Relaxed structures: Pnma CaTiO3(100) on Cmc21 Si2N2O(110)

2 cells of CaTiO3(100) on 3 of Si2N2O(110), with [001] along [1-10]; the film is strained by −2.7% and −4.5% in the plane and +2.7% along its normal. The learned potential PET-MAD placed the film on the substrate, for up to three pairs of terminations. DFT then relaxed up to 6 Å on each side of the interface, with the rest of the substrate held and the rest of the film rigid, and the same atoms of each slab alone.

The interface (28 Ca, 48 N, 108 O, 48 Si and 28 Ti atoms), relaxed in r2SCAN+rVV10:
260
Lattice="0 5.2174 0 -14.5465 0 0 0 0 50.4" pbc="T T F"
N -13.819 2.259 6.546
N -8.97 2.259 6.546
N -4.121 2.259 6.546
Si -12.316 2.621 6.962
Si -7.467 2.621 6.962
Si -2.618 2.621 6.962
O -11.732 4.103 7.072
O -6.883 4.103 7.072
O -2.034 4.103 7.072
N -11.366 1.462 7.704
N -6.517 1.462 7.704
N -1.668 1.462 7.704
Si -14.519 1.683 7.946
Si -9.67 1.683 7.946
Si -4.821 1.683 7.946
Si -12.12 0.007 8.225
Si -7.272 0.007 8.225
Si -2.423 0.007 8.225
N -13.802 0.19 8.513
N -8.953 0.19 8.513
N -4.104 0.19 8.513
O -14.326 2.77 9.18
O -9.477 2.77 9.18
O -4.628 2.77 9.18
Si -9.701 4.314 9.631
Si -4.852 4.314 9.631
Si -0.003 4.314 9.631
N -11.379 4.71 9.689
N -6.53 4.71 9.689
N -1.681 4.71 9.689
N -13.799 4.506 11.17
N -8.95 4.506 11.17
N -4.102 4.506 11.17
Si -12.126 4.879 11.233
Si -7.277 4.879 11.233
Si -2.429 4.879 11.233
O -11.867 1.174 11.764
O -7.019 1.174 11.764
O -2.17 1.174 11.764
N -11.373 3.775 12.324
N -6.524 3.775 12.324
N -1.675 3.775 12.324
Si -9.699 4.005 12.64
Si -4.85 4.005 12.64
Si -0.001 4.005 12.64
Si -12.123 2.328 12.878
Si -7.274 2.328 12.878
Si -2.425 2.328 12.878
N -13.797 2.558 13.194
N -8.948 2.558 13.194
N -4.1 2.558 13.194
O -14.292 5.16 13.755
O -9.443 5.16 13.755
O -4.594 5.16 13.755
Si -9.699 1.455 14.29
Si -4.85 1.455 14.29
Si -0.001 1.455 14.29
N -11.373 1.84 14.355
N -6.524 1.84 14.355
N -1.675 1.84 14.355
N -13.797 1.605 15.832
N -8.948 1.605 15.832
N -4.1 1.605 15.832
Si -12.123 1.991 15.897
Si -7.274 1.991 15.897
Si -2.425 1.991 15.897
O -11.867 3.503 16.432
O -7.019 3.503 16.432
O -2.17 3.503 16.432
N -11.373 0.887 16.992
N -6.524 0.887 16.992
N -1.675 0.887 16.992
Si -9.699 1.118 17.309
Si -4.85 1.118 17.309
Si -0.001 1.118 17.309
Si -12.123 4.658 17.546
Si -7.274 4.658 17.546
Si -2.425 4.658 17.546
N -13.797 4.888 17.862
N -8.948 4.888 17.862
N -4.1 4.888 17.862
O -14.292 2.272 18.423
O -9.443 2.272 18.423
O -4.594 2.272 18.423
Si -9.691 3.777 18.943
Si -0.006 3.781 18.948
Si -4.853 3.792 18.97
N -11.363 4.148 19.013
N -6.52 4.218 19.05
N -1.675 4.201 19.035
N -13.78 3.859 20.473
N -8.916 3.856 20.469
N -4.109 3.985 20.522
Si -12.122 4.286 20.548
Si -2.419 4.322 20.589
Si -7.269 4.351 20.61
O -11.945 0.611 21.012
O -2.179 0.565 21.25
O -7.023 0.613 21.268
N -1.661 3.158 21.597
N -11.375 3.184 21.671
N -6.502 3.244 21.689
Si -9.679 3.336 21.919
Si -0.007 3.367 21.92
Si -4.842 3.524 22.012
Si -12.123 1.699 22.219
Si -2.372 1.782 22.326
Si -7.23 1.822 22.376
N -13.788 1.979 22.588
N -4.039 2.108 22.594
N -8.921 1.974 22.667
O -9.353 4.55 22.91
O -14.363 4.566 22.979
O -4.582 4.689 23.189
Si -9.787 0.753 23.533
Si -0.046 0.83 23.6
Si -4.86 1.035 23.622
N -11.393 1.164 23.624
N -1.619 1.445 23.828
N -6.414 1.608 23.85
O -13.8 0.41 25.007
Ca -11.809 4.389 25.04
O -9.584 0.18 25.101
O -4.305 1.289 25.216
O -2.393 4.626 25.282
O -6.358 4.751 25.41
Ca -4.408 3.703 25.645
Ti -2.406 1.079 25.759
Ti -6.406 1.22 25.917
O -8.09 1.835 26.122
O -0.794 1.77 26.378
Ca -8.129 4.023 26.437
Ca -0.728 3.98 26.517
O -11.704 0.84 26.577
Ti -13.518 1.419 26.589
Ti -9.903 1.368 26.56
O -13.15 3.145 27.05
O -10.233 3.075 27.165
O -5.817 2.72 27.283
O -3.021 2.749 27.317
O -2.425 0.162 27.743
O -6.461 0.196 27.822
O -13.812 0.369 28.045
O -9.522 0.359 27.995
Ca -4.412 1.303 28.641
O -8.069 3.407 28.745
O -0.759 3.439 28.778
Ti -6.177 3.834 28.827
Ti -2.685 3.814 28.796
Ca -11.677 1.196 28.945
Ti -9.844 3.834 29.008
Ti -13.535 3.873 29.048
O -11.687 4.228 29.125
O -4.429 4.324 29.173
Ca -7.886 1.193 29.335
Ca -0.988 1.199 29.277
O -13.203 2.345 30.142
O -5.926 2.321 30.127
O -2.917 2.328 30.127
O -10.161 2.35 30.147
O -13.791 4.917 30.613
O -9.58 4.933 30.592
O -6.578 4.928 30.614
O -2.26 4.949 30.613
Ca -11.686 3.788 31.469
Ca -4.413 3.788 31.469
O -8.052 1.696 31.633
O -0.778 1.696 31.633
Ti -13.506 1.244 31.768
Ti -9.869 1.242 31.767
Ti -6.232 1.244 31.768
Ti -2.596 1.242 31.767
O -11.688 0.79 31.9
O -4.415 0.79 31.9
Ca -8.052 3.916 32.065
Ca -0.778 3.916 32.065
O -13.187 2.772 32.941
O -10.189 2.772 32.941
O -5.913 2.772 32.941
O -2.915 2.772 32.941
O -13.828 0.163 33.386
O -9.551 0.162 33.387
O -6.555 0.163 33.386
O -2.278 0.162 33.387
Ca -11.688 1.308 34.264
Ca -4.415 1.308 34.264
O -8.051 3.4 34.429
O -0.778 3.4 34.429
Ti -13.505 3.851 34.561
Ti -9.869 3.852 34.561
Ti -6.232 3.851 34.561
Ti -2.596 3.852 34.561
O -11.688 4.305 34.694
O -4.414 4.305 34.694
Ca -8.05 1.178 34.861
Ca -0.776 1.178 34.861
O -13.186 2.324 35.735
O -10.19 2.323 35.734
O -5.913 2.324 35.735
O -2.917 2.323 35.734
O -13.824 4.934 36.181
O -9.549 4.931 36.182
O -6.55 4.934 36.181
O -2.276 4.931 36.182
Ca -11.686 3.788 37.058
Ca -4.413 3.788 37.058
O -8.052 1.696 37.222
O -0.778 1.696 37.222
Ti -13.506 1.244 37.357
Ti -9.869 1.242 37.356
Ti -6.232 1.244 37.357
Ti -2.596 1.242 37.356
O -11.688 0.79 37.489
O -4.415 0.79 37.489
Ca -8.052 3.916 37.654
Ca -0.778 3.916 37.654
O -13.187 2.772 38.53
O -10.189 2.772 38.53
O -5.913 2.772 38.53
O -2.915 2.772 38.53
O -13.842 0.169 38.98
O -9.535 0.17 38.98
O -6.568 0.169 38.98
O -2.262 0.17 38.98
Ca -11.688 1.346 39.818
Ca -4.415 1.346 39.818
O -8.052 3.376 40.017
O -0.778 3.376 40.017
Ti -13.527 3.925 40.169
Ti -9.848 3.926 40.168
Ti -6.254 3.925 40.169
Ti -2.575 3.926 40.168
O -11.688 4.272 40.267
O -4.415 4.272 40.267
Ca -8.051 1.169 40.478
Ca -0.778 1.169 40.478
O -13.241 2.274 41.323
O -10.133 2.274 41.323
O -5.968 2.274 41.323
O -2.86 2.274 41.323
O -13.782 4.923 41.742
O -9.594 4.922 41.742
O -6.509 4.923 41.742
O -2.32 4.922 41.742
Ca -11.687 3.96 42.662
Ca -4.413 3.96 42.662
Ti -13.438 1.493 42.979
Ti -9.938 1.492 42.979
Ti -6.164 1.493 42.979
Ti -2.665 1.492 42.979
O -8.051 1.174 43.31
O -0.777 1.174 43.31
Ca -8.052 4.027 43.261
Ca -0.778 4.027 43.261
O -11.688 0.852 43.368
O -4.415 0.852 43.368
O -13.394 2.996 43.877
O -9.98 2.996 43.879
O -6.121 2.996 43.877
O -2.706 2.996 43.879

The strained slab of Pnma CaTiO3(100) alone (28 Ca, 84 O and 28 Ti atoms), relaxed in r2SCAN+rVV10:
140
Lattice="0 5.2174 0 -14.5465 0 0 0 0 32" pbc="T T F"
O -13.613 4.725 6.683
O -9.733 4.724 6.683
O -6.34 4.725 6.683
O -2.459 4.724 6.682
O -8.036 1.668 7.19
O -0.763 1.668 7.19
O -11.673 1.309 7.281
O -4.399 1.308 7.281
Ca -11.673 3.702 7.296
Ca -4.4 3.702 7.296
Ti -13.568 1.009 7.577
Ti -9.778 1.008 7.577
Ti -6.295 1.009 7.577
Ti -2.504 1.008 7.577
Ca -8.036 3.77 7.918
Ca -0.763 3.769 7.918
O -13.217 2.805 8.808
O -10.129 2.804 8.807
O -5.944 2.805 8.808
O -2.856 2.804 8.807
O -13.766 0.228 9.235
O -9.58 0.228 9.235
O -6.493 0.228 9.235
O -2.307 0.228 9.235
Ca -11.673 1.337 10.053
Ca -4.4 1.337 10.053
O -8.036 3.458 10.307
O -0.763 3.458 10.307
Ti -13.466 3.791 10.395
Ti -9.88 3.79 10.394
Ti -6.192 3.791 10.395
Ti -2.607 3.79 10.394
O -11.673 4.356 10.542
O -4.399 4.356 10.542
Ca -8.036 1.153 10.75
Ca -0.763 1.153 10.75
O -13.15 2.327 11.565
O -10.196 2.326 11.565
O -5.876 2.327 11.565
O -2.923 2.326 11.565
O -13.811 4.947 12.044
O -9.535 4.946 12.044
O -6.538 4.947 12.044
O -2.262 4.946 12.044
Ca -11.671 3.786 12.905
Ca -4.398 3.786 12.905
O -8.037 1.695 13.07
O -0.764 1.695 13.07
Ti -13.491 1.242 13.204
Ti -9.854 1.24 13.204
Ti -6.218 1.242 13.204
Ti -2.581 1.24 13.204
O -11.673 0.789 13.336
O -4.4 0.789 13.336
Ca -8.037 3.914 13.501
Ca -0.763 3.914 13.501
O -13.172 2.77 14.377
O -10.174 2.77 14.377
O -5.899 2.77 14.377
O -2.901 2.77 14.377
O -13.813 0.162 14.822
O -9.536 0.161 14.823
O -6.54 0.162 14.822
O -2.263 0.161 14.823
Ca -11.674 1.306 15.7
Ca -4.4 1.306 15.7
O -8.036 3.398 15.865
O -0.763 3.398 15.865
Ti -13.49 3.849 15.998
Ti -6.217 3.849 15.998
Ti -9.854 3.851 15.998
Ti -2.581 3.851 15.998
O -11.673 4.303 16.13
O -4.4 4.303 16.13
Ca -8.035 1.176 16.297
Ca -0.761 1.176 16.297
O -13.171 2.322 17.172
O -10.175 2.321 17.171
O -5.898 2.322 17.172
O -2.902 2.321 17.171
O -13.809 4.932 17.617
O -9.535 4.93 17.618
O -6.535 4.932 17.617
O -2.261 4.93 17.618
Ca -11.671 3.786 18.494
Ca -4.398 3.786 18.494
O -8.037 1.695 18.659
O -0.764 1.695 18.659
Ti -13.491 1.242 18.793
Ti -9.854 1.24 18.793
Ti -6.218 1.242 18.793
Ti -2.581 1.24 18.793
O -11.673 0.789 18.925
O -4.4 0.789 18.925
Ca -8.037 3.914 19.09
Ca -0.763 3.914 19.09
O -13.172 2.77 19.966
O -10.174 2.77 19.966
O -5.899 2.77 19.966
O -2.901 2.77 19.966
O -13.827 0.168 20.416
O -9.52 0.168 20.417
O -6.554 0.168 20.416
O -2.247 0.168 20.417
Ca -11.673 1.344 21.255
Ca -4.4 1.344 21.255
O -8.037 3.375 21.453
O -0.764 3.375 21.453
Ti -13.512 3.923 21.605
Ti -9.833 3.924 21.604
Ti -6.239 3.923 21.605
Ti -2.56 3.924 21.604
O -11.673 4.27 21.703
O -4.4 4.27 21.703
Ca -8.036 1.167 21.914
Ca -0.763 1.167 21.914
O -13.226 2.272 22.759
O -10.119 2.272 22.759
O -5.953 2.272 22.759
O -2.845 2.272 22.759
O -13.767 4.921 23.178
O -9.579 4.921 23.179
O -6.494 4.921 23.178
O -2.305 4.921 23.179
Ca -11.672 3.959 24.098
Ca -4.399 3.959 24.098
Ti -13.423 1.492 24.416
Ti -9.924 1.49 24.415
Ti -6.15 1.492 24.416
Ti -2.65 1.49 24.415
O -8.036 1.172 24.746
O -0.763 1.172 24.746
Ca -8.037 4.026 24.698
Ca -0.764 4.026 24.698
O -11.673 0.85 24.804
O -4.4 0.85 24.804
O -13.379 2.994 25.314
O -9.965 2.994 25.315
O -6.106 2.994 25.314
O -2.692 2.994 25.315
